Relaxed structures: P63/mmc Tm(0001) on R-3m AgScO2(01-12)

7 cells of Tm(0001) on 4 of AgScO2(01-12), with [1-100] along [2-1-10]; the film is strained by +4.1% and +4.0% in the plane and −2.7% along its normal. The learned potential PET-MAD placed the film on the substrate, for up to three pairs of terminations. DFT then relaxed up to 6 Å on each side of the interface, with the rest of the substrate held and the rest of the film rigid, and the same atoms of each slab alone.

The interface (Ag28O56Sc28Tm35), relaxed in r2SCAN+rVV10:
147
Lattice="-6.3988 0 0 -3.1994 -12.9208 0 0 0 44.8" pbc="T T F"
O -6.4 -9.298 7.206
O -3.2 -9.298 7.206
O -6.4 -2.837 7.206
O -3.201 -2.837 7.206
Ag -6.4 -11.272 7.786
Ag -3.2 -11.272 7.786
Sc -7.997 -8.239 7.796
Sc -4.798 -8.239 7.796
Ag -6.4 -4.811 7.786
Ag -3.2 -4.811 7.786
Sc -4.798 -1.779 7.796
Sc -1.598 -1.779 7.796
O -6.399 -6.842 8.231
O -3.199 -6.842 8.231
O -6.399 -0.381 8.231
O -3.199 -0.381 8.231
O -7.998 -8.452 9.809
O -4.799 -8.452 9.809
O -4.799 -1.992 9.809
O -1.599 -1.992 9.809
Sc -6.399 -7.164 10.315
Sc -3.2 -7.164 10.315
Sc -6.399 -0.703 10.315
Sc -3.2 -0.703 10.315
Ag -7.997 -10.435 10.391
Ag -4.798 -10.435 10.391
Ag -4.798 -3.974 10.391
Ag -1.599 -3.974 10.391
O -7.997 -12.421 10.926
O -4.798 -12.421 10.926
O -4.798 -5.961 10.926
O -1.599 -5.961 10.926
O -6.399 -7.649 12.386
O -3.199 -7.649 12.386
O -6.399 -1.188 12.386
O -3.199 -1.188 12.386
Sc -7.998 -12.86 12.977
Sc -4.799 -12.86 12.977
Ag -6.399 -9.629 12.977
Ag -3.199 -9.629 12.977
Sc -4.799 -6.399 12.977
Sc -1.6 -6.399 12.977
Ag -6.399 -3.169 12.977
Ag -3.199 -3.169 12.977
O -6.399 -11.61 13.568
O -3.199 -11.61 13.568
O -6.399 -5.149 13.568
O -3.199 -5.149 13.568
O -7.998 -6.857 15.041
O -4.799 -6.857 15.041
O -4.799 -0.396 15.041
O -1.6 -0.396 15.041
Sc -6.399 -12.067 15.632
Sc -3.199 -12.067 15.632
Ag -7.999 -8.837 15.632
Ag -4.799 -8.837 15.632
Sc -6.399 -5.607 15.632
Sc -3.199 -5.607 15.632
Ag -4.799 -2.377 15.632
Ag -1.6 -2.377 15.632
O -7.998 -10.818 16.223
O -4.799 -10.818 16.223
O -4.799 -4.357 16.223
O -1.6 -4.357 16.223
O -6.399 -12.525 17.696
O -3.199 -12.525 17.696
O -6.399 -6.064 17.696
O -3.199 -6.064 17.696
Sc -7.998 -11.275 18.287
Sc -4.799 -11.275 18.287
Ag -6.399 -8.045 18.287
Ag -3.199 -8.045 18.287
Sc -4.799 -4.815 18.287
Sc -1.6 -4.815 18.287
Ag -6.399 -1.584 18.287
Ag -3.199 -1.584 18.287
O -6.399 -10.025 18.878
O -3.199 -10.025 18.878
O -6.399 -3.565 18.878
O -3.199 -3.565 18.878
O -4.767 -5.236 20.292
O -8.036 -11.714 20.361
O -4.815 -11.729 20.383
O -1.587 -5.211 20.356
Sc -6.385 -3.965 20.827
Sc -6.394 -10.507 20.876
Sc -3.254 -10.481 20.886
Ag -7.968 -7.189 20.91
Sc -3.175 -3.988 20.964
O -4.845 -9.133 21.335
O -8.014 -9.194 21.362
O -1.506 -2.797 21.604
Ag -5.168 -6.783 21.8
O -4.876 -3.179 21.939
Ag -4.801 -0.304 21.993
Ag -2.039 -0.427 22.17
O -6.407 -10.514 23.078
O -2.839 -4.506 23.119
O -3.261 -10.402 23.155
Sc -8.043 -9.32 23.342
Sc -4.824 -9.194 23.298
Ag -2.973 -6.792 23.5
Sc -1.599 -3.026 23.575
Sc -4.705 -4.172 23.652
Ag -3.42 -12.648 24.045
Ag -6.659 -6.849 24.093
O -6.636 -4.418 24.102
Ag -4.455 -1.411 24.398
Tm -6.381 -11.691 24.83
O -7.796 -10.104 25.401
O -5.101 -9.931 25.365
O -4.412 -4.763 25.872
O -1.448 -2.851 25.86
Tm -6.588 -4.647 26.228
Tm -3.295 -10.481 26.257
Tm -3.451 -6.575 26.33
Tm -6.519 -8.682 26.386
Tm -6.637 -1.201 26.423
Tm -3.425 -2.98 26.592
Tm -4.614 -12.186 29.093
Tm -7.667 -6.649 29.065
Tm -4.425 -8.489 29.189
Tm -4.569 -1.056 29.185
Tm -7.77 -10.363 29.267
Tm -4.495 -4.832 29.256
Tm -1.239 -2.997 29.277
Tm -6.644 -12.195 31.885
Tm -3.444 -10.349 31.885
Tm -6.644 -8.504 31.885
Tm -3.444 -6.658 31.885
Tm -6.644 -4.812 31.885
Tm -3.444 -2.966 31.885
Tm -6.644 -1.12 31.885
Tm -4.508 -12.199 34.695
Tm -7.708 -10.353 34.695
Tm -4.508 -8.507 34.695
Tm -7.708 -6.661 34.695
Tm -4.508 -4.815 34.695
Tm -1.309 -2.969 34.695
Tm -4.508 -1.124 34.695
Tm -6.641 -12.208 37.398
Tm -3.441 -10.362 37.398
Tm -6.641 -8.516 37.398
Tm -3.441 -6.671 37.398
Tm -6.641 -4.825 37.398
Tm -3.441 -2.979 37.398
Tm -6.641 -1.133 37.398

The strained slab of P63/mmc Tm(0001) alone (Tm35), relaxed in r2SCAN+rVV10:
35
Lattice="-6.3988 0 0 -3.1994 -12.9208 0 0 0 25.6" pbc="T T F"
Tm -6.6 -11.74 7.494
Tm -3.401 -9.895 7.494
Tm -6.6 -8.048 7.493
Tm -3.4 -6.203 7.494
Tm -6.6 -4.358 7.494
Tm -3.401 -2.512 7.494
Tm -0.201 -0.665 7.495
Tm -4.473 -11.739 10.112
Tm -7.673 -9.893 10.111
Tm -4.473 -8.047 10.112
Tm -7.673 -6.202 10.112
Tm -4.473 -4.356 10.112
Tm -1.273 -2.51 10.112
Tm -4.473 -0.664 10.112
Tm -6.608 -11.739 12.817
Tm -3.409 -9.894 12.817
Tm -6.608 -8.048 12.817
Tm -3.409 -6.202 12.817
Tm -6.608 -4.356 12.817
Tm -3.409 -2.51 12.817
Tm -0.209 -0.664 12.817
Tm -4.473 -11.743 15.626
Tm -7.672 -9.897 15.626
Tm -4.473 -8.051 15.626
Tm -7.672 -6.205 15.626
Tm -4.473 -4.359 15.626
Tm -1.274 -2.514 15.626
Tm -4.473 -0.668 15.626
Tm -6.605 -11.752 18.329
Tm -3.406 -9.906 18.329
Tm -6.605 -8.061 18.329
Tm -3.406 -6.215 18.329
Tm -6.605 -4.369 18.329
Tm -3.406 -2.523 18.329
Tm -0.206 -0.677 18.329
